Relaxed structures: Pm-3m TmMg(110) on P63mc AlN(11-20)

4 cells of TmMg(110) on 3 of AlN(11-20), with [1-10] along [1-100]; the film is strained by +1.7% and −0.2% in the plane and +0.1% along its normal. The learned potential PET-MAD placed the film on the substrate, for up to three pairs of terminations. DFT then relaxed up to 6 Å on each side of the interface, with the rest of the substrate held and the rest of the film rigid, and the same atoms of each slab alone.

The interface (72 Al, 20 Mg, 72 N and 20 Tm atoms), relaxed in r2SCAN+rVV10:
184
Lattice="0 5.3721 0 -14.9154 0 0 0 0 43.2" pbc="T T F"
N -11.808 0.896 6.612
N -6.837 0.896 6.612
N -1.865 0.896 6.612
N -14.293 4.478 6.613
N -9.321 4.478 6.613
N -4.349 4.478 6.613
Al -10.046 0.734 6.784
Al -5.074 0.734 6.784
Al -0.102 0.734 6.784
Al -12.53 4.64 6.78
Al -7.559 4.64 6.78
Al -2.587 4.64 6.78
N -14.324 1.79 8.133
Al -12.428 1.804 8.095
N -9.353 1.79 8.133
Al -7.456 1.804 8.095
N -4.381 1.79 8.133
Al -2.484 1.804 8.095
N -11.838 3.582 8.131
Al -9.943 3.568 8.095
N -6.867 3.582 8.131
Al -4.971 3.568 8.095
N -1.895 3.582 8.131
Al 0.001 3.568 8.095
N -11.853 0.905 9.688
Al -9.953 0.891 9.707
N -6.881 0.905 9.688
Al -4.981 0.891 9.707
N -1.909 0.905 9.688
Al -0.009 0.891 9.707
N -14.338 4.468 9.688
Al -12.438 4.482 9.707
N -9.366 4.468 9.688
Al -7.466 4.482 9.707
N -4.395 4.468 9.688
Al -2.494 4.482 9.707
N -14.333 1.79 11.241
Al -12.438 1.794 11.243
N -9.361 1.79 11.241
Al -7.466 1.794 11.243
N -4.39 1.79 11.241
Al -2.494 1.794 11.243
N -11.848 3.582 11.24
Al -9.952 3.579 11.242
N -6.876 3.582 11.24
Al -4.98 3.579 11.242
N -1.904 3.582 11.24
Al -0.009 3.579 11.242
N -11.849 0.895 12.789
Al -9.952 0.895 12.789
N -6.878 0.895 12.789
Al -4.98 0.895 12.789
N -1.906 0.895 12.789
Al -0.008 0.895 12.789
N -14.335 4.477 12.789
Al -12.438 4.477 12.789
N -9.364 4.477 12.789
Al -7.466 4.477 12.789
N -4.392 4.477 12.789
Al -2.494 4.477 12.789
N -14.335 1.791 14.34
Al -12.438 1.791 14.34
N -9.364 1.791 14.34
Al -7.466 1.791 14.34
N -4.392 1.791 14.34
Al -2.494 1.791 14.34
N -11.849 3.581 14.34
Al -9.952 3.581 14.34
N -6.878 3.581 14.34
Al -4.98 3.581 14.34
N -1.906 3.581 14.34
Al -0.008 3.581 14.34
N -11.849 0.895 15.891
Al -9.952 0.895 15.891
N -6.878 0.895 15.891
Al -4.98 0.895 15.891
N -1.906 0.895 15.891
Al -0.008 0.895 15.891
N -14.335 4.477 15.891
Al -12.438 4.477 15.891
N -9.364 4.477 15.891
Al -7.466 4.477 15.891
N -4.392 4.477 15.891
Al -2.494 4.477 15.891
N -14.335 1.791 17.442
Al -12.438 1.791 17.442
N -9.364 1.791 17.442
Al -7.466 1.791 17.442
N -4.392 1.791 17.442
Al -2.494 1.791 17.442
N -11.849 3.581 17.442
Al -9.952 3.581 17.442
N -6.878 3.581 17.442
Al -4.98 3.581 17.442
N -1.906 3.581 17.442
Al -0.008 3.581 17.442
N -11.849 0.873 18.982
Al -9.95 0.888 19.003
N -6.881 0.904 18.994
Al -4.983 0.915 18.988
N -1.902 0.903 18.998
Al -0.006 0.89 19.002
N -14.339 4.468 18.994
Al -12.441 4.458 18.988
N -9.359 4.469 18.997
Al -7.464 4.482 19.002
N -4.392 4.5 18.982
Al -2.493 4.484 19.003
Al -12.435 1.742 20.534
Al -7.472 1.808 20.536
N -4.392 1.846 20.511
Al -2.5 1.807 20.539
N -11.849 3.527 20.511
Al -9.958 3.566 20.539
Al -4.977 3.631 20.534
Al -0.015 3.565 20.536
N -14.338 1.77 20.578
N -9.366 1.776 20.574
N -6.88 3.603 20.578
N -1.908 3.597 20.574
N -11.822 0.775 22.052
N -6.865 0.902 22.066
N -1.925 0.917 22.103
Al -0.044 0.879 22.145
Al -4.975 0.999 22.076
Al -12.433 4.374 22.076
N -14.323 4.471 22.066
N -9.383 4.456 22.102
Al -7.502 4.494 22.145
N -4.364 4.598 22.052
Al -9.92 0.883 22.165
Al -2.462 4.49 22.166
Al -12.513 1.603 23.532
N -4.443 2.019 23.546
N -11.901 3.354 23.546
Al -5.055 3.771 23.531
Al -7.363 1.814 23.603
Al -2.569 1.874 23.6
Al -10.027 3.499 23.6
Al -14.82 3.559 23.602
N -14.376 1.709 23.742
N -9.286 1.768 23.744
N -1.828 3.605 23.745
N -6.918 3.664 23.743
Mg -10.118 0.36 25.408
Mg -2.663 5.016 25.41
Mg -14.13 0.273 25.504
Mg -6.669 5.102 25.506
Tm -4.687 2.102 25.761
Tm -12.146 3.276 25.76
Tm -0.996 2.617 25.957
Tm -8.454 2.761 25.957
Tm -8.4 0.034 28.35
Tm -12.1 0.214 28.276
Tm -4.643 5.173 28.281
Tm -0.944 5.351 28.35
Mg -6.504 2.624 28.463
Mg -2.854 2.579 28.47
Mg -13.961 2.762 28.464
Mg -10.312 2.807 28.47
Mg -14.001 0.006 31.04
Mg -10.272 0.006 31.04
Mg -6.543 0.006 31.04
Mg -2.814 0.006 31.04
Tm -12.136 2.692 31.04
Tm -8.407 2.692 31.04
Tm -4.679 2.692 31.04
Tm -0.95 2.692 31.04
Mg -14 2.693 33.691
Mg -10.272 2.693 33.691
Mg -6.543 2.693 33.691
Mg -2.814 2.693 33.691
Tm -12.141 0.005 33.783
Tm -8.412 0.005 33.783
Tm -4.683 0.005 33.783
Tm -0.955 0.005 33.783
Tm -12.137 2.682 36.312
Tm -8.408 2.682 36.312
Tm -4.679 2.682 36.312
Tm -0.951 2.682 36.312
Mg -14.002 5.369 36.484
Mg -10.274 5.369 36.484
Mg -6.545 5.369 36.484
Mg -2.816 5.369 36.484

The strained slab of Pm-3m TmMg(110) alone (20 Mg and 20 Tm atoms), relaxed in r2SCAN+rVV10:
40
Lattice="0 5.3721 0 -14.9154 0 0 0 0 24" pbc="T T F"
Mg -14.048 0.025 6.571
Mg -10.319 0.025 6.571
Mg -6.59 0.025 6.571
Mg -2.861 0.025 6.571
Tm -12.183 2.712 6.903
Tm -8.455 2.712 6.903
Tm -4.726 2.712 6.903
Tm -0.997 2.712 6.903
Tm -12.184 0.028 9.261
Tm -8.455 0.028 9.261
Tm -4.726 0.028 9.261
Tm -0.997 0.028 9.261
Mg -14.048 2.714 9.444
Mg -10.319 2.714 9.444
Mg -6.59 2.714 9.444
Mg -2.861 2.714 9.444
Mg -14.047 0.029 12.003
Mg -10.318 0.029 12.003
Mg -6.59 0.029 12.003
Mg -2.861 0.029 12.003
Tm -12.183 2.715 12.003
Tm -8.454 2.715 12.003
Tm -4.725 2.715 12.003
Tm -0.996 2.715 12.003
Tm -12.188 0.028 14.747
Tm -8.459 0.028 14.747
Tm -4.73 0.028 14.747
Tm -1.001 0.028 14.747
Mg -14.047 2.717 14.655
Mg -10.318 2.717 14.655
Mg -6.589 2.717 14.655
Mg -2.861 2.717 14.655
Tm -12.184 2.705 17.276
Tm -8.455 2.705 17.276
Tm -4.726 2.705 17.276
Tm -0.997 2.705 17.276
Mg -14.049 0.02 17.448
Mg -10.32 0.02 17.448
Mg -6.591 0.02 17.448
Mg -2.862 0.02 17.448
